Relaxed point defects in Ge2Y7Li3S8 (P1)

Each is one defect in a periodic cell, named by the atoms that it adds and removes. Nearby atoms may have rearranged, and its site needn't be the most stable one. Unless it was free, the lattice is the bulk crystal's, which may come from another functional.

One interstitial Y atom (Ge6Li9S24Y22, charge +3), loosely relaxed in r2SCAN:
61
Lattice="2.2642 -3.8682 -9.5312 -8.0494 -6.8079 -0.0182 -2.2348 9.6269 -9.5047" pbc="T T T"
S -4.606 0.824 -18.024
S -1.133 2.564 -17.032
Y -6.934 0.037 -16.624
S -5.718 -2.544 -16.202
Y -3.446 1.824 -15.674
S -2.258 -0.727 -15.214
S -1.056 6.051 -15.098
Y -0.016 3.492 -14.727
Li -4.466 -1.398 -14.336
Ge -6.865 -5.806 -14.233
Ge -5.647 0.93 -14.21
Li -3.365 5.316 -13.863
S -3.471 -3.967 -13.278
S -2.256 2.736 -13.288
Y -7.956 0.145 -12.821
Y -1.05 0.202 -12.778
S -7.034 -2.39 -12.394
S -0.052 -2.277 -12.34
S -5.79 4.409 -12.311
Y -5.776 -4.888 -11.807
Y -4.544 1.965 -11.848
Li -4.943 -1.946 -11.641
S -4.535 -7.279 -11.344
S -3.231 -0.48 -11.326
S -2.157 6.229 -11.345
Y -8.083 3.709 -10.865
Y -2.214 -3.051 -10.784
Y -1.135 3.747 -10.824
S -1.181 -5.586 -10.419
S -6.838 1.149 -10.389
S -0.008 1.217 -10.43
Li 1.258 -1.304 -9.963
Li -4.491 5.423 -10.001
Ge -5.827 -10.555 -9.488
Ge -4.635 -3.676 -9.535
Ge -3.427 2.979 -9.461
Li -5.883 -1.299 -9.275
Y -3.529 -6.205 -9.022
Y -9.245 0.45 -9.017
Y -2.213 0.487 -8.979
S -8.051 -2.052 -8.502
S -1.162 -2.02 -8.487
Li -6.79 -4.665 -8.167
Li 0.066 -4.718 -8.184
Y -5.669 2.188 -8.083
S -5.745 -7.054 -7.529
S -4.584 -0.281 -7.467
Y -3.415 -2.885 -7.081
Y -2.201 3.918 -7.083
S -2.355 -5.399 -6.655
S -1.139 1.372 -6.602
Y -0.013 -1.111 -6.169
Y -6.883 -1.201 -6.078
S -5.657 -3.608 -5.581
Y -4.611 -6.162 -5.18
Y -3.359 0.587 -5.107
Ge -2.244 -1.905 -4.697
Li -8.035 -4.367 -4.319
S -6.878 -6.954 -3.775
Y -4.508 -2.705 -3.24
Y -1.145 -0.915 -2.28

S in place of one Ge atom (Ge5Li9S25Y21, charge +2), loosely relaxed in r2SCAN:
60
Lattice="2.2642 -3.8682 -9.5312 -8.0494 -6.8079 -0.0182 -2.2348 9.6269 -9.5047" pbc="T T T"
S -4.658 0.727 -18.117
S -1.128 2.548 -17.113
Y -6.838 -0.071 -16.625
Y -3.44 1.648 -15.763
S -2.228 -0.787 -15.157
S -1.053 5.971 -15.224
Y 0.021 3.412 -14.751
Ge -5.671 0.88 -14.277
Li -3.379 5.224 -13.91
Li -4.511 -1.487 -13.814
S -2.287 2.663 -13.358
Y -7.956 0.072 -12.862
Y -1.074 0.128 -12.835
S -6.996 -2.416 -12.399
S -5.808 4.35 -12.385
S -0.084 -2.386 -12.343
Y -5.779 -4.871 -11.876
Y -4.581 1.891 -11.852
S -3.372 -0.592 -11.41
S -2.183 6.219 -11.375
Y -2.383 -3.107 -10.897
Y -7.989 3.655 -10.924
Y -1.2 3.654 -10.884
S -1.158 -5.621 -10.478
S -6.951 1.132 -10.499
S -0.02 1.132 -10.478
Li -4.45 5.357 -10.05
Li -5.639 -1.473 -10.042
Li 1.045 -1.306 -9.975
Ge -4.645 -3.88 -9.526
S -10.236 2.817 -9.544
Ge -3.472 2.908 -9.511
Y -3.498 -6.341 -9.073
Y -2.331 0.425 -9.057
Y -9.172 0.303 -9.047
S -8.06 -2.129 -8.595
S -1.141 -2.128 -8.582
Li -6.833 -4.849 -8.271
Li -5.623 1.94 -8.211
Li -0.134 -4.681 -8.095
S -5.767 -7.227 -7.597
S -4.567 -0.409 -7.552
Y -3.452 -2.948 -7.162
Y -2.257 3.815 -7.139
S -2.334 -5.493 -6.69
S -8.055 1.25 -6.747
S -1.152 1.279 -6.686
Y -6.893 -1.244 -6.236
Y -0.039 -1.188 -6.238
S -5.676 -3.688 -5.653
Y -4.613 -6.236 -5.265
Y -3.425 0.536 -5.238
Ge -9.11 -2.023 -4.758
Ge -2.248 -1.987 -4.737
Li -8.006 -4.429 -4.392
S -6.919 -6.992 -3.805
S -5.713 -0.237 -3.831
Y -4.544 -2.766 -3.324
Y -1.209 -0.98 -2.39
S -6.82 -3.533 -1.865

S in place of one Li atom (Ge6Li8S25Y21, charge -1), loosely relaxed in r2SCAN:
60
Lattice="2.2642 -3.8682 -9.5312 -8.0494 -6.8079 -0.0182 -2.2348 9.6269 -9.5047" pbc="T T T"
S -4.599 0.704 -18.097
S -1.186 2.504 -17.14
Y -6.879 -0.093 -16.663
Y -3.46 1.662 -15.739
S -1.1 6.004 -15.205
S -2.217 -0.761 -15.128
Y -0.034 3.422 -14.824
Ge -5.69 0.891 -14.28
Li -4.516 -1.472 -13.892
Li -3.352 5.263 -13.881
S -2.294 2.692 -13.372
S -3.46 -4.077 -13.343
Y -7.98 0.102 -12.851
Y -0.992 0.183 -12.841
S -7.19 -2.413 -12.576
S -5.813 4.38 -12.38
S -0.161 -2.356 -12.321
Y -4.597 1.895 -11.857
Y -5.764 -4.728 -11.826
S -3.165 -0.397 -11.505
S -4.567 -7.333 -11.44
S -2.217 6.215 -11.397
Y -2.533 -3.045 -10.854
Y -8.086 3.647 -10.9
Y -1.22 3.707 -10.884
S -1.226 -5.598 -10.485
S -6.937 1.161 -10.534
S 0.003 1.223 -10.453
S -5.071 -2.392 -10.399
Li 1.225 -1.376 -10.061
Li -4.478 5.345 -10.01
Ge 2.201 -3.8 -9.512
Ge -3.498 2.931 -9.51
Ge -4.748 -4.197 -9.205
Y -3.428 -6.443 -9.058
Y -9.176 0.398 -9.09
Y -2.347 0.463 -9.081
S -8.12 -2.144 -8.554
S -1.27 -2.073 -8.576
Li -5.676 1.887 -8.337
Li 0.036 -4.762 -8.239
Li -7.079 -4.878 -8.094
S -5.773 -7.195 -7.554
S -4.535 -0.362 -7.474
Y -3.422 -2.896 -7.073
Y -2.284 3.856 -7.131
S -2.329 -5.488 -6.666
S -8.032 1.25 -6.707
S -1.155 1.304 -6.684
Y -6.887 -1.218 -6.301
Y -0.039 -1.188 -6.229
S -5.693 -3.656 -5.616
Y -4.615 -6.228 -5.252
Y -3.423 0.568 -5.192
Ge -9.063 -1.974 -4.761
Ge -2.243 -1.961 -4.708
Li -7.952 -4.364 -4.37
S -6.94 -6.966 -3.869
Y -4.547 -2.748 -3.299
Y -1.207 -0.917 -2.3

S in place of one Y atom (Ge6Li9S25Y20, charge +1), loosely relaxed in r2SCAN:
60
Lattice="2.2642 -3.8682 -9.5312 -8.0494 -6.8079 -0.0182 -2.2348 9.6269 -9.5047" pbc="T T T"
Y -6.793 -0.083 -16.711
Y -3.373 1.802 -15.744
S -0.995 6 -15.23
Y 0.051 3.453 -14.758
Ge -5.6 0.914 -14.309
Li -4.817 -1.607 -13.832
Li -3.236 5.353 -13.607
S -2.239 2.657 -13.424
Y -7.94 0.049 -12.886
Y -1.01 0.241 -12.824
S -6.813 -2.361 -12.567
S -0.084 -2.299 -12.458
S -5.652 4.398 -12.363
Y -4.493 1.939 -11.995
Y -5.769 -4.809 -11.869
S -2.19 6.276 -11.455
S -3.283 -0.474 -11.414
Y -8.006 3.668 -10.966
Y -2.314 -3.034 -10.934
S -6.822 1.163 -10.612
S -1.126 -5.545 -10.514
S 0.087 1.008 -10.49
Li -5.955 -1.789 -10.391
Li -4.297 5.533 -10.139
Li 1.274 -1.243 -10.025
Ge -5.76 -10.505 -9.593
Ge -4.58 -3.819 -9.557
S -3.394 2.925 -9.48
Y -9.272 0.414 -9.18
Y -3.449 -6.274 -9.124
Y -2.149 0.429 -9.115
S -1.128 -2.057 -8.607
S -6.681 4.628 -8.604
S -7.815 -1.875 -8.538
Li -6.415 0.246 -8.55
Li -6.795 -4.813 -8.427
Li 0.119 -4.628 -8.257
Ge -5.331 2.523 -8.081
S -5.652 -7.137 -7.604
S -4.425 -0.342 -7.576
S -3.321 6.341 -7.642
Y -3.341 -2.925 -7.158
Y -1.956 3.949 -7.24
S -2.29 -5.438 -6.778
S -7.984 1.247 -6.76
S -1.054 1.357 -6.801
Y 0.072 -1.153 -6.281
Y -6.793 -1.247 -6.103
S -4.33 3.172 -5.918
S -5.556 -3.642 -5.62
Y -4.531 -6.202 -5.29
Y -3.294 0.578 -5.262
Ge -9.06 -1.998 -4.771
Ge -2.149 -1.917 -4.802
Li -7.844 -4.314 -4.251
S -6.816 -6.944 -3.906
S -5.618 -0.164 -3.838
Y -4.399 -2.716 -3.324
Y -1.096 -0.886 -2.389
S -6.697 -3.428 -1.951

S in place of one Y atom (Ge6Li9S25Y20, charge +3), loosely relaxed in r2SCAN:
60
Lattice="2.2642 -3.8682 -9.5312 -8.0494 -6.8079 -0.0182 -2.2348 9.6269 -9.5047" pbc="T T T"
Li -2.222 4.855 -17.347
S -1.08 2.5 -17.067
Y -3.394 1.57 -15.783
S -1.141 5.894 -15.06
Y 0.09 3.481 -14.792
Ge -5.629 0.802 -14.198
Li -4.603 -1.657 -13.97
Li -3.304 5.177 -13.951
S -2.275 2.595 -13.316
Y -1.097 0.106 -12.864
Y -7.985 0.02 -12.832
S -6.954 -2.452 -12.392
S -0.048 -2.459 -12.26
S -5.796 4.286 -12.314
Y -5.734 -4.859 -11.987
Y -4.56 1.821 -11.846
S -4.546 -7.418 -11.317
S -3.34 -0.646 -11.338
S -2.141 6.171 -11.264
Y -2.428 -3.202 -10.894
Y -1.153 3.649 -10.91
Y -7.946 3.633 -10.782
S -0.05 1.134 -10.56
S -6.931 1.113 -10.447
Ge 0.978 -1.903 -10.018
Li -5.566 -1.511 -9.952
Li -4.588 5.25 -9.912
Li -6.196 -6.356 -9.521
Ge -4.696 -4.019 -9.498
Ge -3.484 2.835 -9.495
Y -3.324 -6.453 -8.979
Y -9.102 0.316 -8.951
Y -2.264 0.349 -9.034
S -1.065 -2.253 -8.582
S -8.053 -2.187 -8.576
S -6.752 4.587 -8.569
Li -5.761 2.104 -8.099
Li -6.79 -4.622 -7.603
S -4.498 -0.514 -7.566
S -5.705 -7.137 -7.455
Y -3.458 -3.046 -7.131
Y -2.233 3.764 -7.143
S -7.956 1.176 -6.68
S -1.114 1.234 -6.664
S -2.276 -5.538 -6.634
Y -6.851 -1.235 -6.255
Y 0.119 -1.291 -6.184
S -5.654 -3.726 -5.603
S -4.452 2.997 -5.64
Y -3.387 0.444 -5.289
Y -4.593 -6.275 -5.201
Ge -9.103 -2.095 -4.773
Ge -2.23 -2.049 -4.77
Li -8.029 -4.519 -4.363
S -6.901 -7.037 -3.76
S -5.672 -0.284 -3.826
Y -4.49 -2.818 -3.292
Y -1.164 -1.131 -2.398
S -3.41 -1.783 -0.958
S -0.054 -0.061 -0.081

S in place of one Y atom (Ge6Li9S25Y20, charge -1), loosely relaxed in r2SCAN:
60
Lattice="2.2642 -3.8682 -9.5312 -8.0494 -6.8079 -0.0182 -2.2348 9.6269 -9.5047" pbc="T T T"
S -4.639 0.947 -18.287
Y -6.786 -0.082 -16.741
Y -3.325 1.66 -15.852
S -1.001 5.975 -15.269
Y 0.059 3.437 -14.766
Ge -5.578 0.865 -14.327
Li -4.808 -1.642 -13.845
Li -3.201 5.314 -13.605
S -2.249 2.649 -13.481
Y -7.934 0.035 -12.922
Y -0.983 0.222 -12.808
S -6.823 -2.369 -12.559
S -5.671 4.364 -12.375
Y -4.464 1.92 -11.986
Y -5.769 -4.811 -11.886
S -2.179 6.241 -11.462
S -3.255 -0.485 -11.412
Y -7.997 3.646 -10.954
Y -2.317 -3.043 -10.936
S -6.82 1.042 -10.631
S 0.123 0.973 -10.442
Li -6.13 -1.717 -10.273
Li 1.282 -1.343 -10.2
Li -4.273 5.706 -10.109
Ge -4.613 -3.771 -9.582
S -3.291 2.907 -9.567
Y -9.175 0.334 -9.174
Y -3.512 -6.254 -9.138
Y -2.168 0.437 -9.108
S -1.141 -2.074 -8.6
Li -6.863 -4.714 -8.458
S -7.941 -2.064 -8.528
Li -6.156 0.911 -8.399
Li 0.149 -4.634 -8.207
Ge -5.165 3.099 -8.001
S -5.67 -7.148 -7.586
S -4.44 -0.423 -7.567
S -3.323 6.39 -7.649
Y -3.354 -2.958 -7.17
Y -2.123 3.909 -7.188
S -2.286 -5.481 -6.789
S -7.98 1.211 -6.76
S -1.079 1.323 -6.772
Y 0.062 -1.17 -6.277
Y -6.815 -1.258 -6.22
S -5.576 -3.679 -5.639
S -4.253 3.063 -5.534
Y -4.509 -6.242 -5.298
Y -3.319 0.559 -5.235
Ge -9.045 -1.992 -4.781
Ge -2.146 -1.974 -4.793
Li -7.818 -4.297 -4.268
S -6.82 -6.966 -3.91
S -5.626 -0.197 -3.844
Y -4.43 -2.737 -3.345
S -2.286 1.523 -2.858
Y -1.098 -0.918 -2.392
S -6.744 -3.448 -1.996
S -3.41 -1.7 -1.003
Ge -8.002 -6.736 -0.064

S in place of one Y atom (Ge6Li9S25Y20, charge -3), loosely relaxed in r2SCAN:
60
Lattice="2.2642 -3.8682 -9.5312 -8.0494 -6.8079 -0.0182 -2.2348 9.6269 -9.5047" pbc="T T T"
S -4.722 0.85 -18.118
S -1.068 2.57 -17.13
Y -6.833 -0.055 -16.647
Y -3.37 1.574 -15.849
S -1.043 5.996 -15.176
S -2.13 -0.784 -15.101
Y 0.028 3.426 -14.733
Ge -5.615 0.904 -14.237
Li -4.815 -1.604 -13.831
S -2.301 2.632 -13.552
Li -3.153 5.371 -13.638
Y -7.92 0.053 -12.838
Y -1.058 0.223 -12.806
S -6.837 -2.375 -12.511
S -0.103 -2.369 -12.397
S -5.737 4.422 -12.41
Y -5.839 -4.869 -11.872
Y -4.456 2.016 -11.788
S -3.339 -0.508 -11.392
S -2.209 6.273 -11.441
Y -2.386 -3.057 -10.9
Y -7.968 3.626 -10.87
S -1.178 -5.587 -10.5
S 0.208 0.738 -10.453
S -6.868 1.023 -10.532
Li -6.091 -1.662 -10.208
Li 1.2 -1.463 -10.187
Li -4.354 5.626 -10.234
S -2.16 2.904 -10.082
Ge -5.764 -10.598 -9.537
Ge -4.665 -3.822 -9.549
Ge -4.301 3.168 -9.192
Y -3.55 -6.309 -9.087
Y -9.16 0.341 -9.128
Y -2.305 0.512 -9.092
S -1.202 -2.081 -8.576
Li -6.927 -4.846 -8.487
S -7.942 -2.025 -8.481
Li 0.123 -4.75 -8.254
Li -5.893 1.404 -8.221
S -5.733 -7.124 -7.536
S -4.517 -0.434 -7.501
Y -2.208 3.834 -7.314
Y -3.412 -2.956 -7.159
S -2.324 -5.501 -6.769
S -7.975 1.279 -6.708
S -1.141 1.316 -6.725
Y 0.005 -1.167 -6.268
Y -6.857 -1.239 -6.211
S -5.633 -3.672 -5.624
Y -4.523 -6.243 -5.244
Y -3.394 0.58 -5.23
Ge -9.111 -2.012 -4.793
Ge -2.197 -1.952 -4.772
Li -7.831 -4.296 -4.279
S -6.846 -6.955 -3.862
S -5.679 -0.216 -3.807
Y -4.468 -2.74 -3.338
Y -1.101 -0.913 -2.351
S -6.736 -3.482 -1.955

S in place of one Y atom (Ge6Li9S25Y20, charge -2, atomic moments summing to 0.5 μB), loosely relaxed in r2SCAN:
60
Lattice="2.2642 -3.8682 -9.5312 -8.0494 -6.8079 -0.0182 -2.2348 9.6269 -9.5047" pbc="T T T"
S -4.748 0.909 -18.116
S -1.07 2.558 -17.148
Y -6.834 -0.059 -16.658
Y -3.361 1.576 -15.845
S -1.039 5.981 -15.192
S -2.102 -0.8 -15.108
Y 0.025 3.418 -14.737
Ge -5.606 0.893 -14.24
Li -4.806 -1.621 -13.856
Li -3.175 5.347 -13.654
S -2.293 2.615 -13.52
Y -7.925 0.032 -12.855
Y -1.039 0.213 -12.823
S -6.838 -2.388 -12.531
S -0.081 -2.363 -12.397
S -5.695 4.408 -12.386
Y -5.812 -4.851 -11.892
Y -4.48 1.978 -11.801
S -3.301 -0.505 -11.381
S -2.205 6.267 -11.448
Y -2.371 -3.062 -10.918
Y -7.947 3.625 -10.865
S -1.171 -5.567 -10.509
S 0.203 0.799 -10.455
S -6.858 0.969 -10.548
Li -6.135 -1.687 -10.207
Li 1.227 -1.438 -10.214
Li -4.322 5.838 -10.208
S -2.484 2.851 -9.94
Ge -4.652 -3.796 -9.56
Ge -5.747 -10.603 -9.546
Y -3.554 -6.284 -9.093
Y -9.171 0.333 -9.139
Y -2.137 0.378 -9.105
Ge -4.626 3.317 -9.05
S -1.149 -2.14 -8.571
S -7.968 -2.055 -8.498
Li -6.876 -4.831 -8.443
Li -6.045 1.312 -8.264
Li 0.123 -4.721 -8.231
S -4.465 -0.377 -7.56
S -5.725 -7.121 -7.534
Y -2.213 3.844 -7.283
Y -3.392 -2.961 -7.157
S -2.313 -5.495 -6.761
S -7.972 1.262 -6.723
S -1.12 1.311 -6.738
Y -6.848 -1.249 -6.238
Y 0.026 -1.173 -6.244
S -5.611 -3.669 -5.629
Y -4.514 -6.244 -5.244
Y -3.369 0.571 -5.234
Ge -9.089 -2.015 -4.803
Ge -2.187 -1.958 -4.774
Li -7.791 -4.284 -4.262
S -6.826 -6.958 -3.86
S -5.664 -0.219 -3.824
Y -4.454 -2.739 -3.336
Y -1.083 -0.901 -2.365
S -6.73 -3.477 -1.964

Ge in place of one S atom (Ge7Li9S23Y21, charge -2), relaxed in r2SCAN:
60
Lattice="2.2642 -3.8682 -9.5312 -8.0494 -6.8079 -0.0182 -2.2348 9.6269 -9.5047" pbc="T T T"
S -4.63 0.764 -18.129
S -1.128 2.488 -17.136
Y -6.839 -0.078 -16.667
Y -3.413 1.686 -15.717
S -2.249 -0.836 -15.188
S -1.035 6.015 -15.186
Y -0.021 3.433 -14.738
Ge -5.69 0.879 -14.274
Li -4.565 -1.509 -13.92
Li -3.294 5.181 -13.879
Ge -2.312 2.707 -13.355
Y -7.936 0.081 -12.845
Y -1.142 0.182 -12.848
S -6.935 -2.393 -12.383
S -0.133 -2.389 -12.387
S -5.869 4.354 -12.362
Y -5.795 -4.876 -11.879
Y -4.587 1.905 -11.85
S -3.387 -0.619 -11.367
S -2.168 6.218 -11.368
Y -2.383 -3.093 -10.888
Y -8.077 3.626 -10.865
Y -1.195 3.663 -10.919
S -6.914 1.095 -10.483
S 0.003 1.103 -10.445
Li -5.659 -1.458 -10.058
Li 1.173 -1.398 -10.053
Li -4.437 5.324 -10.011
Ge -4.657 -3.872 -9.535
Ge 2.191 -3.814 -9.513
Ge -3.466 2.893 -9.481
Y -3.521 -6.35 -9.082
Y -2.325 0.433 -9.055
Y -9.195 0.393 -9.047
S -8.05 -2.124 -8.563
S -1.202 -2.105 -8.571
Li -6.817 -4.832 -8.265
Li 0.07 -4.808 -8.237
Li -5.616 1.943 -8.2
S -5.77 -7.166 -7.573
S -4.573 -0.42 -7.552
Y -3.458 -2.957 -7.158
Y -2.26 3.829 -7.139
S -2.39 -5.486 -6.747
S -7.994 1.248 -6.698
S -1.151 1.27 -6.669
Y -6.924 -1.236 -6.232
Y -0.041 -1.216 -6.235
S -5.684 -3.697 -5.659
Y -4.606 -6.255 -5.248
Y -3.428 0.526 -5.225
Ge -9.097 -2.042 -4.75
Ge -2.249 -2.006 -4.746
Li -7.973 -4.396 -4.379
S -6.92 -6.997 -3.851
S -5.718 -0.237 -3.824
Y -4.539 -2.786 -3.329
Y -1.177 -0.959 -2.334
S -6.835 -3.493 -1.906
S -3.481 -1.774 -0.977

Ge in place of one S atom (Ge7Li9S23Y21, charge -1, atomic moments summing to 0.7 μB), loosely relaxed in r2SCAN:
60
Lattice="2.2642 -3.8682 -9.5312 -8.0494 -6.8079 -0.0182 -2.2348 9.6269 -9.5047" pbc="T T T"
S -4.626 0.76 -18.133
S -1.12 2.501 -17.139
Y -6.843 -0.064 -16.68
Y -3.403 1.665 -15.764
S -1.017 6.035 -15.181
Y -0.023 3.472 -14.762
Ge -6.888 -5.873 -14.278
Ge -5.655 0.885 -14.271
Li -4.561 -1.521 -13.915
Li -3.273 5.206 -13.903
Ge -2.29 2.69 -13.366
Y -7.942 0.094 -12.844
Y -1.161 0.137 -12.825
S -6.95 -2.384 -12.386
S -0.139 -2.394 -12.384
S -5.847 4.34 -12.362
Y -5.799 -4.867 -11.864
Y -4.604 1.869 -11.822
S -3.39 -0.637 -11.357
S -2.154 6.205 -11.37
Y -2.384 -3.116 -10.883
Y -8.077 3.626 -10.875
Y -1.176 3.651 -10.899
S -6.894 1.097 -10.478
S -0.004 1.093 -10.448
Li -5.654 -1.465 -10.065
Li 1.179 -1.394 -10.058
Li -4.432 5.34 -10.016
Ge -4.66 -3.874 -9.527
Ge 2.199 -3.816 -9.512
Ge -3.467 2.903 -9.498
Y -3.524 -6.349 -9.084
Y -9.187 0.392 -9.052
Y -2.322 0.43 -9.051
S -8.054 -2.129 -8.561
S -1.202 -2.101 -8.574
Li -6.826 -4.838 -8.269
Li 0.055 -4.8 -8.241
Li -5.635 1.952 -8.182
S -5.765 -7.16 -7.569
S -4.586 -0.411 -7.555
Y -3.453 -2.953 -7.153
Y -2.265 3.822 -7.144
S -2.385 -5.491 -6.745
S -8.008 1.257 -6.689
S -1.156 1.277 -6.667
Y -6.926 -1.235 -6.228
Y -0.038 -1.202 -6.238
S -4.51 3.023 -5.666
S -5.699 -3.688 -5.647
Y -4.6 -6.246 -5.248
Y -3.43 0.514 -5.228
Ge -2.244 -2.005 -4.747
Li -7.998 -4.389 -4.36
S -6.916 -6.995 -3.85
S -5.729 -0.244 -3.825
Y -4.531 -2.787 -3.323
Y -1.174 -0.969 -2.334
S -6.836 -3.494 -1.912
S -3.476 -1.782 -0.971

Ge in place of one Li atom (Ge7Li8S24Y21, charge +1), loosely relaxed in r2SCAN:
60
Lattice="2.2642 -3.8682 -9.5312 -8.0494 -6.8079 -0.0182 -2.2348 9.6269 -9.5047" pbc="T T T"
S -4.628 0.767 -18.102
S -1.112 2.542 -17.132
Y -6.829 -0.067 -16.624
Y -3.462 1.675 -15.751
S -2.233 -0.774 -15.178
S -1.037 5.989 -15.181
Y 0.033 3.422 -14.741
Ge -5.663 0.886 -14.253
Li -4.539 -1.503 -13.872
Li -3.397 5.233 -13.897
S -2.28 2.678 -13.362
Y -7.943 0.087 -12.833
Y -1.088 0.133 -12.85
S -6.989 -2.412 -12.398
S -0.124 -2.374 -12.399
S -5.814 4.363 -12.361
Y -5.78 -4.87 -11.871
Y -4.585 1.912 -11.853
S -4.545 -7.359 -11.409
S -3.377 -0.579 -11.42
S -2.181 6.184 -11.398
Y -2.395 -3.085 -10.908
Y -8.028 3.647 -10.889
Y -1.193 3.661 -10.883
S -1.176 -5.61 -10.497
S -6.902 1.122 -10.492
S -0.026 1.129 -10.493
Li -5.649 -1.443 -10.045
Li 1.153 -1.33 -10.044
Li -4.445 5.332 -10.047
Ge -4.652 -3.863 -9.534
Ge 2.216 -3.806 -9.536
Ge -3.47 2.923 -9.509
Y -3.52 -6.332 -9.052
Y -9.149 0.331 -9.064
Y -2.351 0.445 -9.074
S -8.045 -2.151 -8.592
S -1.204 -2.055 -8.596
Li -6.834 -4.826 -8.27
Ge 0.25 -4.624 -8.3
Li -5.628 1.959 -8.215
S -5.773 -7.177 -7.568
S -4.583 -0.404 -7.569
Y -3.455 -2.96 -7.161
Y -2.237 3.796 -7.136
S -8.03 1.241 -6.701
S -1.17 1.279 -6.697
S -2.445 -5.518 -6.632
Y -6.895 -1.24 -6.247
Y -0.047 -1.181 -6.244
S -5.695 -3.679 -5.645
Y -4.662 -6.245 -5.233
Y -3.446 0.53 -5.249
Ge -9.117 -2.014 -4.764
Ge -2.259 -1.984 -4.767
Li -8.017 -4.41 -4.36
S -6.928 -7.002 -3.813
S -5.725 -0.234 -3.834
Y -4.548 -2.773 -3.343
Y -1.206 -0.982 -2.401

Ge in place of one Y atom (Ge7Li9S24Y20, charge +1), relaxed in r2SCAN:
60
Lattice="2.2642 -3.8682 -9.5312 -8.0494 -6.8079 -0.0182 -2.2348 9.6269 -9.5047" pbc="T T T"
S -4.566 0.812 -18.146
S -1.102 2.49 -17.089
Ge -6.964 0.131 -16.698
Y -3.415 1.636 -15.855
S -2.236 -0.803 -15.187
S -1.115 5.971 -15.156
Y 0.063 3.446 -14.794
Ge -5.764 0.744 -14.47
Li -4.522 -1.623 -13.951
Li -3.442 5.186 -13.946
S -2.312 2.645 -13.391
Y -8.048 0.038 -12.862
Y -1.086 0.132 -12.861
S -7.021 -2.431 -12.401
S -0.1 -2.362 -12.352
S -5.804 4.299 -12.442
Y -5.779 -4.876 -11.871
Y -4.601 1.838 -11.939
S -3.391 -0.6 -11.446
S -2.187 6.242 -11.291
Y -2.387 -3.106 -10.887
Y -1.222 3.661 -10.898
Y -7.96 3.659 -10.83
S -1.175 -5.612 -10.465
S -6.89 1.081 -10.548
S -0.036 1.13 -10.496
Li -5.642 -1.441 -10.077
Li 1.143 -1.324 -10.122
Li -4.423 5.381 -9.988
Ge -3.521 2.875 -9.566
Ge -4.664 -3.853 -9.507
Ge -5.812 -10.521 -9.312
Y -3.508 -6.324 -9.075
Y -2.349 0.405 -9.073
Y -9.087 0.363 -8.974
S -8.074 -2.182 -8.6
S -1.209 -2.099 -8.565
Li -6.906 -4.744 -8.296
Li -5.644 1.912 -8.155
Li -0.044 -4.746 -8.132
S -5.756 -7.184 -7.585
S -4.558 -0.413 -7.537
Y -2.266 3.795 -7.16
Y -3.427 -2.939 -7.131
S -2.335 -5.5 -6.69
S -7.957 1.168 -6.674
S -1.159 1.266 -6.709
Y -6.882 -1.274 -6.229
Y -0.025 -1.223 -6.244
S -5.662 -3.695 -5.628
Y -4.662 -6.221 -5.291
Y -3.409 0.522 -5.217
Ge -9.119 -2.038 -4.756
Ge -2.213 -1.96 -4.669
Li -8.01 -4.414 -4.299
S -6.914 -6.994 -3.798
S -5.712 -0.245 -3.817
Y -4.501 -2.765 -3.301
Y -1.137 -0.9 -2.231
S -6.791 -3.499 -1.881

Ge in place of one Y atom (Ge7Li9S24Y20, charge -1), loosely relaxed in r2SCAN:
60
Lattice="2.2642 -3.8682 -9.5312 -8.0494 -6.8079 -0.0182 -2.2348 9.6269 -9.5047" pbc="T T T"
S -4.621 0.76 -18.114
S -1.117 2.507 -17.084
Y -6.869 -0.096 -16.692
Y -3.454 1.65 -15.777
S -2.207 -0.79 -15.189
S -1.057 5.98 -15.156
Y 0.019 3.435 -14.716
Ge -5.681 0.896 -14.293
Li -4.721 -1.55 -13.826
Li -3.272 5.307 -13.694
S -2.304 2.618 -13.435
Y -1.095 0.163 -12.854
Y -7.95 0.04 -12.826
S -6.752 -2.329 -12.56
S -0.131 -2.357 -12.381
S -5.792 4.361 -12.383
Y -5.833 -4.807 -11.855
Y -4.562 1.913 -11.93
S -3.366 -0.573 -11.404
S -2.208 6.248 -11.409
Y -2.384 -3.094 -10.89
Y -8.059 3.635 -10.885
Ge -1.382 3.431 -10.593
S -1.214 -5.629 -10.497
S -6.863 1.105 -10.505
S -0.041 1.049 -10.434
Li -5.755 -1.501 -10.235
Li 1.193 -1.394 -10.039
Li -4.402 5.401 -10.026
Ge -4.663 -3.85 -9.521
Ge 2.221 -3.814 -9.526
Ge -3.49 2.912 -9.485
Y -3.533 -6.337 -9.085
Y -9.192 0.349 -9.11
Y -2.304 0.407 -9.062
S -1.209 -2.124 -8.566
S -8.057 -2.134 -8.53
Li -6.853 -4.819 -8.28
Li 0.051 -4.772 -8.233
Li -5.714 1.899 -8.159
S -5.773 -7.163 -7.578
S -4.572 -0.391 -7.541
Y -3.449 -2.946 -7.144
Y -2.207 3.851 -7.137
S -2.362 -5.494 -6.729
S -8.022 1.242 -6.73
S -1.151 1.277 -6.682
Y -6.902 -1.237 -6.242
Y -0.038 -1.205 -6.234
S -5.682 -3.679 -5.639
Y -4.618 -6.242 -5.262
Y -3.429 0.533 -5.228
Ge -2.25 -1.979 -4.753
Ge -9.11 -2.015 -4.726
Li -7.988 -4.407 -4.351
S -6.906 -6.994 -3.856
S -5.719 -0.244 -3.822
Y -4.532 -2.768 -3.321
Y -1.176 -0.958 -2.345
S -6.822 -3.475 -1.908
